Relaxed structures from a DFT study of these cases:
- Pd (Fm-3m)
- pseudomorphic Pd on Cu(100)

They can include metastable forms and reference structures, such as a clean host or a free molecule. Learned potentials proposed many of the starting structures, and made any amorphous part.

Whole layers (Cu9Pd), relaxed in r2SCAN+rVV10 with the first 2 atoms held:
10
Lattice="2.5177 0 0 0 2.5177 0 0 0 36.2" pbc="T T F"
Cu 0 0 2
Cu 1.259 1.259 3.78
Cu 0 0 5.567
Cu 1.259 1.259 7.351
Cu 0 0 9.131
Cu 1.259 1.259 10.912
Cu 0.001 0.001 12.691
Cu 1.26 1.26 14.469
Cu 0.001 0.001 16.25
Pd 1.26 1.26 18.182

Whole layers (Cu9Pd), relaxed in PBEsol with the first 2 atoms held:
10
Lattice="2.52 0 0 0 2.52 0 0 0 36.2326" pbc="T T F"
Cu 0 0 2.002
Cu 1.26 1.26 3.784
Cu 0 0 5.572
Cu 1.26 1.26 7.359
Cu 0 0 9.143
Cu 1.26 1.26 10.928
Cu 2.52 2.52 12.712
Cu 1.259 1.259 14.493
Cu 2.519 2.519 16.277
Pd 1.259 1.259 18.198

Whole layers (Cu9Pd), relaxed in rev-vdW-DF2 with the first 2 atoms held:
10
Lattice="2.5511 0 0 0 2.5511 0 0 0 36.68" pbc="T T F"
Cu 0 0 2.026
Cu 1.276 1.276 3.83
Cu 0 0 5.641
Cu 1.275 1.275 7.45
Cu 2.551 2.551 9.255
Cu 1.275 1.275 11.061
Cu 2.55 2.55 12.865
Cu 1.275 1.275 14.668
Cu 2.55 2.55 16.47
Pd 1.274 1.274 18.411

Whole layers (Cu9Pd), relaxed in RPBE with the first 2 atoms held:
10
Lattice="2.5973 0 0 0 2.5973 0 0 0 37.3439" pbc="T T F"
Cu 0 0 2.063
Cu 1.299 1.299 3.9
Cu 0 0 5.742
Cu 1.299 1.299 7.583
Cu 0 0 9.42
Cu 1.298 1.298 11.257
Cu 0 0 13.092
Cu 1.298 1.298 14.927
Cu 0 0 16.763
Pd 1.298 1.298 18.725

Whole layers (Cu9Pd2), relaxed in r2SCAN+rVV10 with the first 2 atoms held:
11
Lattice="2.5177 0 0 0 2.5177 0 0 0 36.2" pbc="T T F"
Cu 0 0 2
Cu 1.259 1.259 3.78
Cu 0 0 5.569
Cu 1.259 1.259 7.355
Cu 0 0 9.138
Cu 1.259 1.259 10.922
Cu 2.517 2.517 12.702
Cu 1.258 1.258 14.482
Cu 2.517 2.517 16.254
Pd 1.258 1.258 18.196
Pd 2.517 2.517 20.377

Whole layers (Cu9Pd2), relaxed in PBEsol with the first 2 atoms held:
11
Lattice="2.52 0 0 0 2.52 0 0 0 36.2326" pbc="T T F"
Cu 0 0 2.002
Cu 1.26 1.26 3.784
Cu 0 0 5.571
Cu 1.26 1.26 7.358
Cu 0 0 9.143
Cu 1.26 1.26 10.927
Cu 0 0 12.709
Cu 1.26 1.26 14.491
Cu 0 0 16.266
Pd 1.26 1.26 18.205
Pd 0 0 20.348

Whole layers (Cu9Pd2), relaxed in rev-vdW-DF2 with the first 2 atoms held:
11
Lattice="2.5511 0 0 0 2.5511 0 0 0 36.68" pbc="T T F"
Cu 0 0 2.026
Cu 1.276 1.276 3.83
Cu 0 0 5.641
Cu 1.276 1.276 7.45
Cu 0 0 9.257
Cu 1.275 1.275 11.063
Cu 0 0 12.867
Cu 1.275 1.275 14.671
Cu 2.551 2.551 16.467
Pd 1.275 1.275 18.422
Pd 2.551 2.551 20.59

Whole layers (Cu9Pd2), relaxed in RPBE with the first 2 atoms held:
11
Lattice="2.5973 0 0 0 2.5973 0 0 0 37.3439" pbc="T T F"
Cu 0 0 2.063
Cu 1.299 1.299 3.9
Cu 0 0 5.742
Cu 1.299 1.299 7.583
Cu 0 0 9.421
Cu 1.299 1.299 11.259
Cu 0 0 13.094
Cu 1.299 1.299 14.929
Cu 0 0 16.756
Pd 1.299 1.299 18.733
Pd 0 0 20.927

Whole layers (Cu9Pd3), relaxed in r2SCAN+rVV10 with the first 2 atoms held:
12
Lattice="2.5177 0 0 0 2.5177 0 0 0 36.2" pbc="T T F"
Cu 0 0 2
Cu 1.259 1.259 3.78
Cu 0.001 0.001 5.568
Cu 1.262 1.262 7.354
Cu 0.004 0.004 9.136
Cu 1.264 1.264 10.919
Cu 0.007 0.007 12.7
Cu 1.268 1.268 14.479
Cu 0.011 0.011 16.253
Pd 1.272 1.272 18.201
Pd 0.015 0.015 20.391
Pd 1.275 1.275 22.565

Whole layers (Cu9Pd3), relaxed in PBEsol with the first 2 atoms held:
12
Lattice="2.52 0 0 0 2.52 0 0 0 36.2326" pbc="T T F"
Cu 0 0 2.002
Cu 1.26 1.26 3.784
Cu 2.519 2.519 5.57
Cu 1.258 1.258 7.355
Cu 2.517 2.517 9.138
Cu 1.256 1.256 10.921
Cu 2.515 2.515 12.703
Cu 1.254 1.254 14.483
Cu 2.512 2.512 16.258
Pd 1.25 1.25 18.198
Pd 2.51 2.51 20.357
Pd 1.25 1.25 22.492

Whole layers (Cu9Pd3), relaxed in rev-vdW-DF2 with the first 2 atoms held:
12
Lattice="2.5511 0 0 0 2.5511 0 0 0 36.68" pbc="T T F"
Cu 0 0 2.026
Cu 1.276 1.276 3.83
Cu 0 0 5.64
Cu 1.276 1.276 7.449
Cu 0 0 9.255
Cu 1.275 1.275 11.06
Cu 2.551 2.551 12.865
Cu 1.275 1.275 14.667
Cu 2.551 2.551 16.463
Pd 1.275 1.275 18.42
Pd 2.551 2.551 20.6
Pd 1.275 1.275 22.761

Whole layers (Cu9Pd3), relaxed in RPBE with the first 2 atoms held:
12
Lattice="2.5973 0 0 0 2.5973 0 0 0 37.3439" pbc="T T F"
Cu 0 0 2.063
Cu 1.299 1.299 3.9
Cu 2.595 2.595 5.741
Cu 1.294 1.294 7.581
Cu 2.59 2.59 9.418
Cu 1.289 1.289 11.256
Cu 2.586 2.586 13.092
Cu 1.285 1.285 14.926
Cu 2.581 2.581 16.754
Pd 1.279 1.279 18.734
Pd 2.576 2.576 20.942
Pd 1.277 1.277 23.127

Whole layers (Cu9Pd), relaxed in r2SCAN+rVV10 with the first 2 atoms held:
10
Lattice="2.5177 0 0 0 2.5177 0 0 0 36.2" pbc="T T F"
Cu 0 0 2
Cu 1.259 1.259 3.78
Cu 0 0 5.568
Cu 1.259 1.259 7.354
Cu 0 0 9.135
Cu 1.259 1.259 10.916
Cu 0 0 12.698
Cu 1.259 1.259 14.475
Pd 0 0 16.441
Cu 1.259 1.259 18.367

Whole layers (Cu9Pd), relaxed in PBEsol with the first 2 atoms held:
10
Lattice="2.52 0 0 0 2.52 0 0 0 36.2326" pbc="T T F"
Cu 0 0 2.002
Cu 1.26 1.26 3.784
Cu 0 0 5.57
Cu 1.26 1.26 7.356
Cu 0 0 9.139
Cu 1.26 1.26 10.922
Cu 0 0 12.705
Cu 1.26 1.26 14.484
Pd 0 0 16.438
Cu 1.26 1.26 18.349

Whole layers (Cu9Pd), relaxed in rev-vdW-DF2 with the first 2 atoms held:
10
Lattice="2.5511 0 0 0 2.5511 0 0 0 36.68" pbc="T T F"
Cu 0 0 2.026
Cu 1.276 1.276 3.83
Cu 0 0 5.639
Cu 1.276 1.276 7.448
Cu 0 0 9.251
Cu 1.276 1.276 11.056
Cu 0 0 12.859
Cu 1.276 1.276 14.658
Pd 0 0 16.628
Cu 1.276 1.276 18.563

Whole layers (Cu9Pd), relaxed in RPBE with the first 2 atoms held:
10
Lattice="2.5973 0 0 0 2.5973 0 0 0 37.3439" pbc="T T F"
Cu 0 0 2.063
Cu 1.299 1.299 3.9
Cu 0 0 5.741
Cu 1.299 1.299 7.582
Cu 0 0 9.418
Cu 1.299 1.299 11.254
Cu 0 0 13.091
Cu 1.299 1.299 14.923
Pd 0 0 16.918
Cu 1.299 1.299 18.866
